Relaxed crystal structures

SrGaAlSe4 (P4/nbm), relaxed in r2SCAN+rVV10:
{"group": "P4/nbm", "origin": 2, "cell": {"a": 7.733, "c": 6.201}, "sites": [["Sr", "2a", 0.25, 0.25, 0], ["Ga", "2d", 0.75, 0.25, 0.5], ["Al", "2c", 0.75, 0.25, 0], ["Se", "8m", 0.0814, 0.9186, 0.2468]]}

RaInAlSe4 (P4/nbm), relaxed in r2SCAN+rVV10:
{"group": "P4/nbm", "origin": 2, "cell": {"a": 8.27, "c": 6.544}, "sites": [["Ra", "2a", 0.25, 0.25, 0], ["In", "2d", 0.75, 0.25, 0.5], ["Al", "2c", 0.75, 0.25, 0], ["Se", "8m", 0.088, 0.912, 0.2301]]}

SrInAlSe4 (P4/nbm), relaxed in r2SCAN+rVV10:
{"group": "P4/nbm", "origin": 2, "cell": {"a": 7.778, "c": 6.548}, "sites": [["Sr", "2a", 0.25, 0.25, 0], ["In", "2d", 0.75, 0.25, 0.5], ["Al", "2c", 0.75, 0.25, 0], ["Se", "8m", 0.078, 0.922, 0.2287]]}

BaInAlSe4 (P4/nbm), relaxed in r2SCAN+rVV10:
{"group": "P4/nbm", "origin": 2, "cell": {"a": 8.084, "c": 6.544}, "sites": [["Ba", "2a", 0.25, 0.25, 0], ["In", "2d", 0.75, 0.25, 0.5], ["Al", "2c", 0.75, 0.25, 0], ["Se", "8m", 0.0844, 0.9156, 0.2298]]}

RaGaAlSe4 (P4/nbm), relaxed in r2SCAN+rVV10:
{"group": "P4/nbm", "origin": 2, "cell": {"a": 8.216, "c": 6.202}, "sites": [["Ra", "2a", 0.25, 0.25, 0], ["Ga", "2d", 0.75, 0.25, 0.5], ["Al", "2c", 0.75, 0.25, 0], ["Se", "8m", 0.0912, 0.9088, 0.2489]]}

BaGa2Se4 (P4/nbm), relaxed in r2SCAN+rVV10:
{"group": "P4/nbm", "origin": 2, "cell": {"a": 7.984, "c": 6.252}, "sites": [["Ba", "2a", 0.25, 0.25, 0], ["Ga", "2d", 0.75, 0.25, 0.5], ["Ga", "2c", 0.75, 0.25, 0], ["Se", "8m", 0.0863, 0.9137, 0.2509]]}

BaIn2Se4 (P4/nbm), relaxed in r2SCAN+rVV10:
{"group": "P4/nbm", "origin": 2, "cell": {"a": 8.034, "c": 6.732}, "sites": [["Ba", "2a", 0.25, 0.25, 0], ["In", "2d", 0.75, 0.25, 0.5], ["In", "2c", 0.75, 0.25, 0], ["Se", "8m", 0.0747, 0.9253, 0.2487]]}
